Relaxed structures from a DFT study of one added water molecule (whole or as two hydroxyls) in amorphous InGaZnO4 (cooled at 3 K/ps)

They can include metastable forms and reference structures, such as a clean host or a free molecule. Learned potentials proposed many of the starting structures, and made any amorphous part.

A periodic cell (Ga24H2In24O97Zn24), relaxed in HSE06:
171
Lattice="12.8984 0 0 0 12.8984 0 0 0 12.8984" pbc="T T T"
Ga 7.992 12.555 0.046
O 7.798 4.237 0.17
O 11.315 1.344 0.347
O 1.535 2.921 0.297
Zn 7.987 6.191 0.321
Zn 4.938 6.038 0.353
O 12.596 7.082 0.36
O 4.463 10.256 0.387
O 4.718 1.991 0.466
O 11.642 4.042 0.542
O 9.417 11.526 0.586
O 6.244 12.154 0.573
Ga 10.845 7.637 0.797
O 7.993 1.145 1.089
O 9.681 6.326 1.106
O 7.152 9.534 1.275
Ga 0.864 12.266 1.363
In 12.749 2.449 1.502
Zn 10.594 0.002 1.63
In 3.216 3.036 1.646
O 6.468 6.456 1.567
O 12.069 11.587 1.605
In 8.455 3.012 1.677
O 2.65 7.902 1.676
O 4.122 4.947 1.765
O 1.05 5.235 1.828
In 5.922 1.032 1.908
Ga 5.701 10.551 1.873
Zn 8.877 9.951 2.022
Zn 10.859 5.019 2.093
O 10.567 8.915 2.107
O 2.301 11.444 2.121
In 0.591 7.27 2.3
O 0.811 0.874 2.435
Zn 5.961 4.789 2.557
Zn 2.419 9.62 2.563
O 6.637 3.018 2.74
Zn 3.325 6.402 2.896
O 4.074 1.539 2.965
O 11.629 6.574 3.026
O 5.271 12.025 2.975
O 9.53 3.951 3.088
O 10.29 1.162 3.206
O 12.236 3.511 3.241
O 0.502 9.204 3.184
In 11.632 10.378 3.226
Zn 3.352 12.624 3.167
In 6.676 7.624 3.271
O 5.655 9.442 3.44
O 2.146 3.323 3.489
O 9.579 11.155 3.549
Ga 0.853 4.607 3.63
O 8.579 8.336 3.748
O 7.104 0.782 3.888
Ga 10.341 7.575 3.869
O 1.658 6.353 4.007
Zn 8.917 0.072 4.122
O 4.759 6.852 4.082
Ga 11.102 2.454 4.242
Zn 0.698 0.337 4.277
O 7.022 5.666 4.254
O 2.953 9.383 4.404
Ga 6.362 2.457 4.58
O 4.951 3.765 4.703
Ga 5.981 12.392 4.745
In 3.373 2.304 4.847
O 12.672 11.484 4.808
In 8.731 4.708 4.92
O 10.972 9.012 4.949
O 2.528 0.203 4.983
Ga 4.644 9.578 4.977
Ga 5.353 5.523 5.175
In 1.123 9.778 5.184
In 8.953 9.914 5.217
O 12.378 1.46 5.34
O 10.048 6.301 5.271
O 7.461 11.449 5.457
O 5.278 1.174 5.635
O 10.386 3.434 5.649
O 0.258 4.869 5.619
O 4.674 11.355 5.591
O 7.541 3.16 5.793
Ga 1.283 6.488 5.822
O 9.507 0.461 6.044
O 0.393 8.091 6.194
In 11.442 12.525 6.226
Zn 11.325 5.112 6.279
Zn 0.554 2.868 6.378
O 5.254 8.683 6.428
Ga 3.201 12.081 6.445
O 2.449 2.963 6.536
O 8.085 8.673 6.63
Zn 9.174 2.263 6.659
O 2.847 6.2 6.675
Ga 11.607 9.025 6.801
O 1.966 10.768 6.831
Zn 9.036 7.079 6.895
O 10.399 10.696 6.862
O 5.378 5.561 6.98
O 8.533 5.3 7.303
In 8.086 12.208 7.282
Ga 5.198 1.291 7.55
Ga 6.634 9.091 7.647
In 6.795 4.144 7.732
In 3.395 4.386 7.725
In 4.205 7.423 7.736
O 10.692 7.755 7.715
O 3.694 0.27 7.836
O 5.04 3.047 8.028
O 12.614 2.643 8.105
O 12.141 12.616 8.13
O 6.802 0.695 8.168
O 11.43 5.108 8.316
O 12.534 9.79 8.277
O 8.58 2.828 8.359
Ga 1.493 9.902 8.437
O 7.105 10.69 8.427
O 4.449 10.453 8.543
O 2.481 8.327 8.682
O 1.565 4.852 8.781
O 5.984 7.863 8.842
H 5.281 10.85 8.835
O 9.202 12.403 9.004
Ga 12.647 1.134 9.137
Ga 12.849 4.131 9.125
Ga 11.377 6.836 9.118
In 10.948 11.115 9.075
In 9.303 4.656 9.245
H 3.85 10.405 9.3
O 3.993 5.867 9.402
Zn 2.91 12.782 9.582
In 8.173 1.362 9.806
O 7.203 4.891 9.789
In 1.924 6.652 9.768
O 2.098 11.012 9.759
O 1.346 0.968 9.988
O 9.91 6.449 10.127
O 12.843 7.264 10.067
Ga 7.853 11.062 10.108
O 9.353 9.993 10.34
In 5.945 6.558 10.405
O 11.409 1.356 10.48
O 6.501 2.196 10.943
O 3.433 2.694 10.909
O 9.118 3.206 10.884
O 12.555 4.096 10.925
Zn 9.211 8.069 10.897
Zn 3.616 4.574 11.024
O 11.857 11.264 11.032
O 4.361 12.824 11.112
O 6.408 10.385 11.177
O 7.914 12.652 11.15
Zn 1.022 11.106 11.325
Ga 7.085 3.867 11.417
Ga 4.83 1.711 11.548
Zn 1.795 1.836 11.604
O 5.45 4.926 11.735
O 2.23 5.86 11.699
O 7.556 7.381 11.675
Zn 12.698 8.303 11.692
Zn 12.058 0.148 11.843
In 10.957 2.961 11.757
Ga 5.216 11.495 12.031
O 4.827 7.647 12.086
O 10.739 8.62 12.13
O 1.376 9.339 12.07
Zn 10.379 10.53 12.096
Zn 6.495 8.85 12.43
O 1.031 12.715 12.493
In 0.55 5.062 12.69
In 3.153 8.636 12.684
